Relaxed structures from a DFT study of one Mg atom on free-standing monolayer h-BN with a four-atom hole (one N and its three neighbours) whose 6 rim atoms are replaced by O

They can include metastable forms and reference structures, such as a clean host or a free molecule. Learned potentials proposed many of the starting structures, and made any amorphous part.

A slab (B33MgN29O6), relaxed in r2SCAN+rVV10:
69
Lattice="14.9964 0 0 -7.4982 12.9873 0 0 0 14" pbc="T T F"
O -4.98 12.892 5.746
B 3.678 0.664 5.76
B 6.207 0.715 5.781
B 8.717 0.714 5.8
B 11.246 0.664 5.805
N 3.648 2.121 5.765
N 11.276 2.121 5.793
N 6.198 2.156 5.781
N 8.727 2.156 5.795
O -1.236 2.251 5.761
O 1.164 2.251 5.751
B -0.036 2.924 5.758
B 2.401 2.876 5.764
B 4.925 2.858 5.777
B 7.462 2.877 5.789
B 10 2.858 5.793
B 12.524 2.876 5.778
N 2.455 4.322 5.772
N 4.953 4.311 5.782
N 7.462 4.323 5.789
N 9.971 4.311 5.787
N 12.469 4.322 5.774
N -0.036 4.356 5.763
B 3.709 5.041 5.784
B 6.21 5.046 5.789
B 8.714 5.046 5.788
B 11.215 5.041 5.78
B -1.288 5.061 5.771
B 1.216 5.061 5.773
N -1.287 6.496 5.773
N 1.215 6.496 5.783
N 3.715 6.487 5.794
N 6.218 6.502 5.794
N 8.706 6.502 5.785
N 11.209 6.487 5.775
B -2.537 7.209 5.773
B -0.036 7.213 5.782
B 2.465 7.209 5.796
B 4.964 7.215 5.8
B 9.96 7.215 5.778
B 7.462 7.253 5.791
N -2.529 8.647 5.77
N 2.457 8.647 5.807
N -0.036 8.652 5.787
N 4.96 8.66 5.808
N 7.462 8.727 5.79
N 9.965 8.66 5.769
B -3.772 9.364 5.765
B -1.282 9.372 5.778
B 1.21 9.372 5.801
B 3.7 9.364 5.812
B 6.185 9.43 5.803
B 8.739 9.43 5.773
O -6.18 10.814 5.754
N -3.756 10.8 5.756
N -1.278 10.814 5.778
N 1.206 10.814 5.805
N 3.685 10.8 5.815
O 6.108 10.814 5.806
B -4.997 11.516 5.751
B -2.52 11.532 5.767
B -0.036 11.54 5.793
B 2.449 11.532 5.812
B 4.925 11.517 5.811
O 4.908 12.892 5.807
N -2.54 12.975 5.767
N -0.036 12.984 5.792
N 2.468 12.975 5.809
Mg 0.022 0.004 8.254

A slab (B33MgN29O6), relaxed in r2SCAN+rVV10:
69
Lattice="14.9964 0 0 -7.4982 12.9873 0 0 0 14" pbc="T T F"
Mg 0.003 0.017 5.758
B 3.713 0.661 8.225
B 6.242 0.712 8.209
B 8.752 0.712 8.208
B 11.281 0.661 8.223
N 3.683 2.119 8.226
N 11.311 2.119 8.225
O -1.201 2.249 8.242
O 1.198 2.249 8.242
N 6.232 2.154 8.218
N 8.762 2.154 8.218
B -0.001 2.922 8.232
B 2.435 2.874 8.226
B 4.959 2.856 8.22
B 7.497 2.875 8.219
B 10.034 2.856 8.22
B 12.558 2.874 8.227
N -2.493 4.32 8.215
N 2.49 4.32 8.213
N 4.988 4.309 8.218
N 7.497 4.321 8.221
N 10.006 4.309 8.219
N -0.001 4.354 8.212
B 3.744 5.039 8.21
B 6.245 5.044 8.218
B 8.749 5.044 8.219
B 11.25 5.039 8.212
B -1.253 5.059 8.203
B 1.251 5.059 8.202
N -1.253 6.494 8.187
N 1.25 6.494 8.185
N 3.75 6.485 8.201
N 6.253 6.5 8.218
N 8.741 6.5 8.219
N 11.244 6.485 8.204
B -2.502 7.206 8.19
B -0.001 7.211 8.179
B 2.499 7.207 8.188
B 4.999 7.212 8.208
B 9.995 7.212 8.211
B 7.497 7.251 8.221
N -2.494 8.645 8.186
N 2.492 8.645 8.182
N -4.997 8.658 8.213
N -0.001 8.65 8.171
N 4.994 8.658 8.21
N 7.497 8.725 8.227
B -3.738 9.362 8.201
B -1.248 9.37 8.178
B 1.245 9.37 8.176
B 3.735 9.362 8.197
B 6.22 9.428 8.225
B 8.774 9.428 8.227
O -6.145 10.812 8.242
N -3.722 10.798 8.21
N -1.243 10.812 8.184
N 1.24 10.812 8.182
N 3.719 10.798 8.206
O 6.142 10.812 8.239
B -4.962 11.514 8.232
B -2.486 11.53 8.2
B -0.001 11.538 8.187
B 2.483 11.53 8.198
B 4.96 11.514 8.228
O -4.945 12.89 8.24
O 4.942 12.89 8.238
N -2.506 12.973 8.211
N -0.001 12.982 8.201
N 2.503 12.973 8.21

A slab (B33MgN29O6), relaxed in r2SCAN+rVV10:
69
Lattice="14.9964 0 0 -7.4982 12.9873 0 0 0 14" pbc="T T F"
Mg 7.496 12.948 5.746
N 7.493 0.001 8.219
B 3.708 0.668 8.229
B 6.238 0.719 8.218
B 8.748 0.719 8.219
B 11.277 0.668 8.229
N 3.679 2.126 8.225
N 11.307 2.126 8.224
N 6.228 2.161 8.216
N 8.757 2.161 8.216
O -1.206 2.256 8.235
O 1.194 2.256 8.236
B -0.006 2.928 8.239
B 2.431 2.881 8.231
B 4.955 2.863 8.221
B 7.493 2.882 8.216
B 10.03 2.863 8.22
B 12.554 2.881 8.23
N -2.497 4.327 8.234
N 2.486 4.327 8.237
N 4.984 4.316 8.226
N 7.493 4.328 8.22
N 10.002 4.316 8.224
N -0.006 4.361 8.245
B 3.74 5.045 8.234
B 11.246 5.045 8.231
B -1.257 5.065 8.241
B 1.246 5.065 8.243
B 6.241 5.051 8.226
B 8.745 5.051 8.224
N -1.257 6.501 8.244
N 1.246 6.501 8.246
N 3.745 6.491 8.241
N 6.248 6.507 8.235
N 8.737 6.507 8.232
N 11.24 6.491 8.237
B -2.506 7.213 8.241
B -0.006 7.218 8.245
B 2.495 7.213 8.244
B 4.995 7.219 8.24
B 9.991 7.219 8.237
B 7.493 7.258 8.236
N -5.001 8.664 8.243
N -2.499 8.652 8.241
N -0.006 8.657 8.243
N 2.487 8.652 8.246
N 4.99 8.664 8.247
N 7.493 8.732 8.244
B -3.742 9.369 8.241
B -1.252 9.377 8.238
B 1.241 9.377 8.241
B 3.731 9.369 8.246
B 6.215 9.435 8.247
B 8.77 9.435 8.244
N -3.726 10.805 8.242
N -1.247 10.819 8.232
N 1.236 10.819 8.234
N 3.715 10.805 8.246
B -4.967 11.521 8.245
B -2.49 11.537 8.232
B -0.006 11.545 8.227
B 2.479 11.537 8.234
B 4.955 11.521 8.248
O -4.949 12.897 8.241
O 4.938 12.897 8.244
N -2.51 12.979 8.225
N 2.499 12.979 8.226
O -6.149 10.818 8.25
O 6.138 10.818 8.254

A slab (B33MgN29O6), relaxed in r2SCAN+rVV10:
69
Lattice="14.9964 0 0 -7.4982 12.9873 0 0 0 14" pbc="T T F"
B 3.713 0.662 5.769
B 6.242 0.713 5.775
B 8.752 0.713 5.775
B 11.281 0.662 5.771
N 3.683 2.12 5.772
N 11.311 2.12 5.773
O -1.201 2.249 5.76
O 1.198 2.249 5.758
N 6.232 2.155 5.776
N 8.762 2.155 5.776
B -0.001 2.922 5.761
B 2.435 2.874 5.769
B 4.959 2.857 5.775
B 7.497 2.876 5.777
B 10.034 2.857 5.776
B 12.558 2.874 5.77
N -2.493 4.321 5.773
N 2.49 4.321 5.771
N 4.988 4.31 5.775
N 7.497 4.322 5.776
N 10.006 4.31 5.776
N -0.001 4.354 5.767
B 3.744 5.039 5.774
B 6.245 5.044 5.776
B 8.749 5.045 5.776
B 11.25 5.039 5.776
B -1.253 5.059 5.772
B 1.251 5.059 5.771
N -1.252 6.494 5.774
N 1.25 6.494 5.773
N 3.75 6.485 5.773
N 6.253 6.5 5.773
N 8.741 6.5 5.774
N 11.244 6.485 5.775
B -2.502 7.207 5.775
B -0.001 7.211 5.774
B 2.499 7.207 5.773
B 4.999 7.213 5.772
B 9.995 7.213 5.774
B 7.497 7.252 5.773
N -2.494 8.645 5.773
N 2.492 8.645 5.771
N -4.997 8.658 5.77
N -0.001 8.651 5.773
N 4.994 8.658 5.768
N 7.497 8.726 5.769
B -3.738 9.362 5.771
B -1.248 9.37 5.774
B 1.245 9.37 5.773
B 3.735 9.362 5.769
B 6.22 9.429 5.767
B 8.774 9.429 5.767
O -6.145 10.812 5.759
N -3.722 10.799 5.766
N -1.243 10.812 5.773
N 1.24 10.812 5.772
N 3.719 10.799 5.764
O 6.142 10.812 5.759
B -4.962 11.515 5.762
B -2.486 11.531 5.771
B -0.001 11.538 5.774
B 2.483 11.531 5.77
B 4.959 11.515 5.762
O -4.945 12.89 5.76
O 4.942 12.89 5.761
N -2.506 12.973 5.772
N -0.001 12.982 5.775
N 2.503 12.973 5.772
Mg 7.5 12.98 8.242

A slab (B33N29O6), relaxed in r2SCAN+rVV10:
68
Lattice="14.9964 0 0 -7.4982 12.9873 0 0 0 14" pbc="T T F"
B 3.677 0.663 7.013
B 6.207 0.714 7.003
B 8.717 0.714 6.992
B 11.248 0.663 6.987
N 3.649 2.122 7.013
N 11.276 2.122 6.994
N 6.198 2.156 7.001
N 8.727 2.156 6.993
O -1.237 2.251 7.012
O 1.165 2.251 7.02
B -0.036 2.919 7.018
B 2.399 2.875 7.016
B 4.924 2.858 7.006
B 7.462 2.877 6.996
B 10 2.858 6.994
B 12.525 2.875 7.004
N 2.455 4.323 7.014
N 4.953 4.311 7.002
N 7.462 4.323 6.994
N 9.971 4.311 6.995
N 12.469 4.323 7.007
N -0.036 4.355 7.019
B 3.709 5.041 7.005
B 6.21 5.046 6.996
B 8.714 5.046 6.994
B 11.215 5.041 7.002
B -1.287 5.06 7.013
B 1.215 5.06 7.015
N -1.287 6.496 7.012
N 1.215 6.496 7.01
N 3.715 6.487 6.999
N 6.218 6.502 6.992
N 8.707 6.502 6.993
N 11.21 6.487 7.003
B -2.537 7.209 7.008
B -0.036 7.213 7.01
B 2.465 7.209 7.002
B 4.964 7.215 6.992
B 9.96 7.215 6.999
B 7.462 7.254 6.991
N -2.529 8.647 7.009
N 2.457 8.647 6.994
N -0.036 8.652 7.005
N 4.959 8.66 6.987
N 7.462 8.727 6.99
N 9.965 8.66 7.002
B -3.773 9.365 7.007
B -1.282 9.372 7.007
B 1.211 9.372 6.997
B 3.701 9.365 6.988
B 6.185 9.432 6.986
B 8.74 9.432 6.999
O -6.18 10.813 7.005
N -3.758 10.801 7.011
N -1.278 10.814 7.005
N 1.206 10.814 6.993
N 3.686 10.801 6.984
O 6.108 10.813 6.98
B -5.001 11.519 7.011
B -2.522 11.532 7.009
B -0.036 11.54 6.999
B 2.45 11.532 6.988
B 4.929 11.519 6.981
O -4.979 12.893 7.014
O 4.907 12.893 6.981
N -2.54 12.975 7.009
N -0.036 12.983 6.997
N 2.468 12.975 6.988
